Relaxed structures from a DFT study of these cases:
- Zn on Co's site in CoSi (P213)
- Zn on Si's site in CoSi (P213)

They can include metastable forms and reference structures, such as a clean host or a free molecule. Learned potentials proposed many of the starting structures, and made any amorphous part.

A periodic cell (Co107Si108Zn), relaxed in r2SCAN:
216
Lattice="13.1487 0 0 0 13.1487 0 0 0 13.1487" pbc="T T T"
Co 5.047 0.643 0.625
Co 9.39 0.646 0.627
Co 0.625 5.047 0.643
Co 5.027 5.028 0.639
Co 9.409 5.019 0.637
Co 0.627 9.39 0.646
Co 5.025 9.403 0.637
Co 9.402 9.402 0.639
Zn 0.673 0.673 0.673
Si 5.903 2.889 0.683
Si 10.277 2.877 0.672
Si 1.575 3.019 0.689
Si 1.508 7.262 0.687
Si 5.894 7.261 0.685
Si 10.272 7.258 0.684
Si 1.526 11.524 0.689
Si 5.894 11.637 0.682
Si 10.255 11.639 0.676
Si 7.262 0.687 1.508
Si 11.524 0.689 1.526
Co 12.568 2.768 1.55
Si 2.89 5.094 1.523
Si 7.265 5.071 1.506
Si 11.639 5.071 1.504
Si 2.887 9.436 1.509
Si 7.259 9.449 1.506
Si 11.636 9.452 1.51
Co 12.519 11.64 1.524
Si 3.019 0.689 1.575
Co 8.132 2.834 1.551
Co 3.762 2.856 1.551
Co 3.749 7.22 1.553
Co 8.13 7.213 1.552
Co 12.507 7.215 1.554
Co 3.751 11.589 1.553
Co 8.121 11.595 1.552
Co 5.941 3.749 2.834
Co 10.333 3.737 2.817
Co 1.551 8.132 2.834
Co 5.936 8.127 2.832
Co 10.318 8.125 2.831
Co 5.935 12.512 2.829
Co 10.296 12.492 2.843
Co 1.55 12.568 2.768
Si 5.094 1.523 2.89
Si 9.436 1.509 2.887
Co 1.551 3.762 2.856
Si 0.683 5.903 2.889
Si 5.075 5.895 2.881
Si 9.452 5.887 2.875
Si 0.672 10.277 2.877
Si 5.071 10.27 2.877
Si 9.445 10.265 2.876
Si 0.689 1.575 3.019
Co 7.22 1.553 3.749
Si 3.707 3.707 3.707
Si 8.083 3.701 3.698
Si 12.455 3.711 3.704
Co 2.834 5.941 3.749
Co 7.217 5.935 3.745
Co 11.594 5.936 3.742
Si 3.698 8.083 3.701
Si 8.081 8.079 3.698
Si 12.46 8.082 3.699
Co 2.817 10.333 3.737
Co 7.211 10.316 3.745
Co 11.599 10.325 3.733
Si 3.704 12.455 3.711
Si 8.074 12.459 3.703
Si 12.462 12.472 3.689
Co 2.856 1.551 3.762
Co 11.589 1.553 3.751
Co 0.643 0.625 5.047
Co 5.028 0.639 5.027
Co 9.403 0.637 5.025
Co 0.639 5.027 5.028
Co 5.026 5.026 5.026
Co 9.407 5.02 5.019
Co 0.637 9.409 5.019
Co 5.019 9.407 5.02
Co 9.406 9.404 5.02
Si 1.523 2.89 5.094
Si 5.895 2.881 5.075
Si 10.27 2.877 5.071
Si 1.506 7.265 5.071
Si 5.891 7.262 5.069
Si 10.271 7.259 5.068
Si 1.504 11.639 5.071
Si 5.89 11.641 5.071
Si 10.268 11.637 5.071
Si 2.889 0.683 5.903
Si 7.261 0.685 5.894
Si 11.637 0.682 5.894
Co 3.749 2.834 5.941
Co 8.127 2.832 5.936
Co 12.512 2.829 5.935
Si 2.881 5.075 5.895
Si 7.262 5.069 5.891
Si 11.641 5.071 5.89
Co 3.745 7.217 5.935
Co 8.127 7.213 5.935
Co 12.509 7.215 5.933
Si 7.26 9.449 5.889
Si 2.875 9.452 5.887
Si 11.64 9.451 5.885
Co 3.742 11.594 5.936
Co 8.124 11.595 5.937
Co 12.507 11.594 5.929
Co 1.553 3.749 7.22
Co 5.935 3.745 7.217
Co 10.316 3.745 7.211
Co 1.552 8.13 7.213
Co 5.935 8.127 7.213
Co 10.317 8.126 7.211
Co 1.554 12.507 7.215
Co 5.933 12.509 7.215
Co 10.314 12.507 7.212
Si 0.687 1.508 7.262
Si 5.071 1.506 7.265
Si 9.449 1.506 7.259
Si 0.685 5.894 7.261
Si 5.069 5.891 7.262
Si 9.449 5.889 7.26
Si 0.684 10.272 7.258
Si 5.068 10.271 7.259
Si 9.447 10.268 7.258
Co 2.834 1.551 8.132
Co 7.213 1.552 8.13
Co 11.595 1.552 8.121
Si 3.701 3.698 8.083
Si 8.079 3.698 8.081
Si 12.459 3.703 8.074
Co 2.832 5.936 8.127
Co 7.213 5.935 8.127
Co 11.595 5.937 8.124
Si 3.698 8.081 8.079
Si 8.079 8.079 8.079
Si 12.461 8.08 8.077
Co 2.831 10.318 8.125
Co 7.211 10.317 8.126
Co 11.594 10.316 8.122
Si 3.699 12.46 8.082
Si 8.077 12.461 8.08
Si 12.459 12.458 8.072
Co 0.646 0.627 9.39
Co 5.019 0.637 9.409
Co 9.402 0.639 9.402
Si 1.509 2.887 9.436
Si 10.265 2.876 9.445
Co 0.637 5.025 9.403
Co 5.02 5.019 9.407
Co 9.404 5.02 9.406
Si 1.506 7.259 9.449
Si 5.889 7.26 9.449
Si 10.268 7.258 9.447
Co 0.639 9.402 9.402
Co 5.02 9.406 9.404
Co 9.403 9.403 9.403
Si 10.264 11.637 9.443
Si 5.887 2.875 9.452
Si 1.51 11.636 9.452
Si 5.885 11.64 9.451
Si 2.877 0.672 10.277
Si 7.258 0.684 10.272
Si 11.639 0.676 10.255
Co 3.737 2.817 10.333
Co 8.125 2.831 10.318
Co 12.492 2.843 10.296
Si 2.877 5.071 10.27
Si 7.259 5.068 10.271
Si 11.637 5.071 10.268
Co 3.745 7.211 10.316
Co 8.126 7.211 10.317
Co 12.507 7.212 10.314
Si 2.876 9.445 10.265
Si 7.258 9.447 10.268
Si 11.637 9.443 10.264
Co 3.733 11.599 10.325
Co 8.122 11.594 10.316
Co 12.513 11.584 10.305
Si 0.689 1.526 11.524
Si 5.071 1.504 11.639
Si 9.452 1.51 11.636
Co 5.936 3.742 11.594
Co 10.325 3.733 11.599
Co 1.553 3.751 11.589
Si 0.682 5.894 11.637
Si 5.071 5.89 11.641
Si 9.451 5.885 11.64
Co 1.552 8.121 11.595
Co 5.937 8.124 11.595
Co 10.316 8.122 11.594
Si 0.676 10.255 11.639
Si 5.071 10.268 11.637
Si 9.443 10.264 11.637
Co 1.524 12.519 11.64
Co 5.929 12.507 11.594
Co 10.305 12.513 11.584
Si 12.424 12.424 12.424
Co 11.64 1.524 12.519
Co 7.215 1.554 12.507
Si 3.711 3.704 12.455
Si 8.082 3.699 12.46
Si 12.472 3.689 12.462
Co 2.829 5.935 12.512
Co 7.215 5.933 12.509
Co 11.594 5.929 12.507
Si 3.703 8.074 12.459
Si 8.08 8.077 12.461
Si 12.458 8.072 12.459
Co 2.843 10.296 12.492
Co 7.212 10.314 12.507
Co 11.584 10.305 12.513
Si 3.689 12.462 12.472
Si 8.072 12.459 12.458
Co 2.768 1.55 12.568

A periodic cell (Co108Si107Zn), relaxed in r2SCAN:
216
Lattice="13.1487 0 0 0 13.1487 0 0 0 13.1487" pbc="T T T"
Co 0.629 0.629 0.629
Co 5.021 0.63 0.626
Co 9.4 0.635 0.635
Co 0.626 5.021 0.63
Co 5.023 5.02 0.64
Co 9.407 5.023 0.635
Co 0.635 9.4 0.635
Co 5.021 9.401 0.639
Co 9.403 9.405 0.638
Si 1.502 2.873 0.679
Si 5.89 2.876 0.684
Si 10.273 2.877 0.681
Si 1.506 7.252 0.691
Si 5.887 7.254 0.693
Si 10.273 7.261 0.685
Si 1.502 11.638 0.681
Si 5.888 11.643 0.689
Si 10.268 11.642 0.685
Si 2.873 0.679 1.502
Si 7.252 0.691 1.506
Si 11.638 0.681 1.502
Co 3.741 2.794 1.469
Co 8.141 2.82 1.546
Co 12.497 2.82 1.537
Si 2.883 5.038 1.538
Si 7.271 5.079 1.5
Si 11.642 5.069 1.504
Si 2.878 9.449 1.506
Si 7.259 9.452 1.508
Si 11.642 9.451 1.505
Co 3.747 7.204 1.561
Co 8.131 7.218 1.553
Co 12.507 7.213 1.554
Co 3.744 11.589 1.552
Co 8.125 11.597 1.556
Co 12.505 11.592 1.55
Co 1.469 3.741 2.794
Co 10.321 3.748 2.829
Co 6.009 3.76 2.802
Co 1.546 8.141 2.82
Co 5.937 8.129 2.829
Co 10.319 8.132 2.829
Co 1.537 12.497 2.82
Co 5.93 12.523 2.83
Co 10.314 12.512 2.829
Si 0.679 1.502 2.873
Si 5.038 1.538 2.883
Si 9.449 1.506 2.878
Si 0.684 5.89 2.876
Si 5.057 5.864 2.901
Si 9.452 5.891 2.879
Si 0.681 10.273 2.877
Si 5.07 10.275 2.878
Si 9.448 10.274 2.878
Co 2.794 1.469 3.741
Co 7.204 1.561 3.747
Co 11.589 1.552 3.744
Zn 3.693 3.693 3.693
Si 8.093 3.696 3.7
Si 12.461 3.696 3.693
Co 7.223 5.947 3.748
Co 11.592 5.942 3.746
Si 3.7 8.093 3.696
Si 8.08 8.085 3.698
Si 12.462 8.083 3.697
Co 2.829 10.321 3.748
Co 7.211 10.324 3.746
Co 11.591 10.32 3.746
Si 3.693 12.461 3.696
Si 8.073 12.471 3.697
Si 12.457 12.462 3.695
Co 2.802 6.009 3.76
Co 0.63 0.626 5.021
Co 5.02 0.64 5.023
Co 9.401 0.639 5.021
Si 1.538 2.883 5.038
Co 0.64 5.023 5.02
Co 9.408 5.022 5.025
Co 0.635 9.407 5.023
Co 5.025 9.408 5.022
Co 9.404 9.406 5.021
Si 5.864 2.901 5.057
Si 10.275 2.878 5.07
Co 5.068 5.068 5.068
Si 1.5 7.271 5.079
Si 5.895 7.267 5.074
Si 10.273 7.263 5.07
Si 1.504 11.642 5.069
Si 5.887 11.649 5.068
Si 10.269 11.646 5.068
Si 2.876 0.684 5.89
Si 7.254 0.693 5.887
Si 11.643 0.689 5.888
Co 8.129 2.829 5.937
Co 12.523 2.83 5.93
Si 2.901 5.057 5.864
Si 7.267 5.074 5.895
Si 11.649 5.068 5.887
Co 3.748 7.223 5.947
Co 8.135 7.219 5.941
Co 12.509 7.215 5.939
Si 2.879 9.452 5.891
Si 7.261 9.455 5.89
Si 11.641 9.453 5.889
Co 3.746 11.592 5.942
Co 8.127 11.598 5.938
Co 12.507 11.594 5.938
Co 3.76 2.802 6.009
Co 1.561 3.747 7.204
Co 5.947 3.748 7.223
Co 10.324 3.746 7.211
Co 1.553 8.131 7.218
Co 5.941 8.135 7.219
Co 10.322 8.131 7.215
Co 1.554 12.507 7.213
Co 5.939 12.509 7.215
Co 10.32 12.513 7.212
Si 0.691 1.506 7.252
Si 5.079 1.5 7.271
Si 9.452 1.508 7.259
Si 0.693 5.887 7.254
Si 5.074 5.895 7.267
Si 9.455 5.89 7.261
Si 0.685 10.273 7.261
Si 5.07 10.273 7.263
Si 9.452 10.274 7.26
Co 2.82 1.546 8.141
Co 7.218 1.553 8.131
Co 11.597 1.556 8.125
Si 3.696 3.7 8.093
Si 8.085 3.698 8.08
Si 12.471 3.697 8.073
Co 2.829 5.937 8.129
Co 7.219 5.941 8.135
Co 11.598 5.938 8.127
Si 3.698 8.08 8.085
Si 8.083 8.083 8.083
Si 12.465 8.08 8.082
Co 2.829 10.319 8.132
Co 7.215 10.322 8.131
Co 11.595 10.32 8.129
Si 3.697 12.462 8.083
Si 8.082 12.465 8.08
Si 12.463 12.464 8.078
Co 0.635 0.635 9.4
Co 5.023 0.635 9.407
Co 9.405 0.638 9.403
Si 1.506 2.878 9.449
Si 10.274 2.878 9.448
Co 0.639 5.021 9.401
Co 5.022 5.025 9.408
Co 9.406 5.021 9.404
Co 0.638 9.403 9.405
Co 5.021 9.404 9.406
Co 9.405 9.405 9.405
Si 5.891 2.879 9.452
Si 1.508 7.259 9.452
Si 5.89 7.261 9.455
Si 10.274 7.26 9.452
Si 1.505 11.642 9.451
Si 5.889 11.641 9.453
Si 10.272 11.643 9.451
Si 2.877 0.681 10.273
Si 7.261 0.685 10.273
Si 11.642 0.685 10.268
Co 3.748 2.829 10.321
Co 8.132 2.829 10.319
Co 12.512 2.829 10.314
Si 2.878 5.07 10.275
Si 7.263 5.07 10.273
Si 11.646 5.068 10.269
Co 3.746 7.211 10.324
Co 8.131 7.215 10.322
Co 12.513 7.212 10.32
Si 2.878 9.448 10.274
Si 7.26 9.452 10.274
Si 11.643 9.451 10.272
Co 3.746 11.591 10.32
Co 8.129 11.595 10.32
Co 12.51 11.593 10.317
Si 0.681 1.502 11.638
Si 5.069 1.504 11.642
Si 9.451 1.505 11.642
Co 1.552 3.744 11.589
Co 5.942 3.746 11.592
Co 10.32 3.746 11.591
Si 0.689 5.888 11.643
Si 5.068 5.887 11.649
Si 9.453 5.889 11.641
Co 1.556 8.125 11.597
Co 5.938 8.127 11.598
Co 10.32 8.129 11.595
Si 0.685 10.268 11.642
Si 5.068 10.269 11.646
Si 9.451 10.272 11.643
Co 1.55 12.505 11.592
Co 5.938 12.507 11.594
Co 10.317 12.51 11.593
Co 2.82 1.537 12.497
Co 7.213 1.554 12.507
Co 11.592 1.55 12.505
Si 3.696 3.693 12.461
Si 8.083 3.697 12.462
Si 12.462 3.695 12.457
Co 2.83 5.93 12.523
Co 7.215 5.939 12.509
Co 11.594 5.938 12.507
Si 3.697 8.073 12.471
Si 8.08 8.082 12.465
Si 12.464 8.078 12.463
Co 2.829 10.314 12.512
Co 7.212 10.32 12.513
Co 11.593 10.317 12.51
Si 3.695 12.457 12.462
Si 8.078 12.463 12.464
Si 12.459 12.459 12.459
